Relaxed structures: K0.5Na0.5NbO3/SrSnO3 on SrSnO3(001)

Each layer is strained to the substrate's lattice, and an alloy is one ordered cell. In a superlattice, the layers' middles were held while the interfaces relaxed.

A superlattice of the two layers (K5Na6Nb11O72Sn13Sr13), relaxed in r2SCAN:
120
Lattice="5.723 0 0 0 5.723 0 0 0 47.9931" pbc="T T T"
Nb 5.705 0.019 0.017
Sn 2.87 2.88 0.013
O 4.33 1.402 0.061
O 4.376 4.289 0.078
O 0.112 0.007 1.967
K 2.908 0.005 1.972
O 2.633 2.864 2.026
Na 0.169 2.889 2.122
O 4.28 1.456 3.894
Nb 3.038 2.866 3.928
O 4.283 4.272 3.89
Nb 0.174 0.008 3.968
O 1.38 1.433 4.022
O 1.383 4.304 4.016
K 2.915 0.002 5.936
O 5.667 0 5.931
O 2.84 2.865 5.916
Na 0.187 2.867 5.987
Nb 0 0 7.892
O 1.418 1.443 7.889
O 4.305 1.443 7.894
Nb 2.861 2.861 7.892
O 1.418 4.28 7.889
O 4.305 4.28 7.895
O 0.003 0 9.865
K 2.861 0 9.865
Na 0.002 2.863 9.865
O 2.857 2.861 9.865
Nb 0 0 11.838
O 1.418 1.443 11.84
O 4.305 1.443 11.835
Nb 2.861 2.861 11.838
O 1.418 4.28 11.84
O 4.305 4.28 11.835
K 2.862 0 13.81
O 5.72 0 13.81
O 2.866 2.862 13.81
Na 5.721 2.86 13.81
O 1.434 1.452 15.729
Nb 5.564 0.003 15.791
O 4.33 1.437 15.818
Nb 2.674 2.857 15.783
O 1.431 4.269 15.756
O 4.332 4.293 15.839
Na 5.7 2.877 17.664
K 2.851 5.718 17.731
O 0.108 0.039 17.759
O 2.723 2.83 17.759
O 4.376 4.195 19.537
O 4.216 1.349 19.648
Nb 3.072 2.874 19.723
Nb 0.161 0.017 19.751
O 1.383 1.446 19.922
O 1.516 4.379 19.86
O 5.445 5.6 21.641
O 3.133 2.894 21.655
Sr 2.911 0.091 21.763
Na 0.134 3.008 21.784
O 1.248 1.616 23.388
O 1.662 4.516 23.499
Sn 2.853 2.86 23.711
Sn 0.023 5.718 23.704
O 4.087 1.221 23.901
O 4.459 4.133 23.994
O 0.367 0.107 25.732
Sr 5.696 2.721 25.703
O 2.494 2.896 25.735
Sr 2.899 5.576 25.725
O 4.104 1.242 27.485
O 4.489 4.102 27.466
Sn 0.002 0.004 27.759
Sn 2.867 2.86 27.761
O 1.626 4.483 28.026
O 1.247 1.618 28.056
Sr 2.83 0.151 29.782
O 3.245 2.793 29.788
Sr 0.033 3.014 29.783
O 5.344 5.641 29.787
O 1.244 1.616 31.528
O 1.618 4.477 31.528
Sn 0 0 31.814
Sn 2.861 2.861 31.814
O 4.105 1.246 32.1
O 4.479 4.107 32.1
O 0.384 0.076 33.836
Sr 5.692 2.71 33.836
O 2.477 2.938 33.836
Sr 2.893 5.572 33.836
O 4.105 1.246 35.573
O 4.479 4.107 35.573
Sn 0 0 35.859
Sn 2.861 2.861 35.859
O 1.244 1.616 36.145
O 1.618 4.477 36.145
Sr 2.83 0.151 37.881
O 3.246 2.785 37.881
Sr 0.031 3.013 37.881
O 5.339 5.647 37.881
O 1.24 1.617 39.624
O 1.621 4.478 39.625
Sn 2.863 2.858 39.904
Sn 5.721 5.72 39.903
O 4.101 1.239 40.193
O 4.483 4.1 40.193
O 0.371 0.07 41.928
Sr 5.694 2.705 41.939
O 2.492 2.928 41.931
Sr 2.89 5.565 41.936
O 4.084 1.212 43.715
O 4.497 4.079 43.714
Sn 2.851 2.848 43.955
Sn 0.009 5.709 43.95
O 1.218 1.629 44.219
O 1.641 4.493 44.215
Sr 2.861 0.082 46
O 3.176 2.816 45.976
Sr 0.004 2.939 46.03
O 5.448 5.685 45.991
O 1.446 4.362 47.749
O 1.397 1.424 47.755
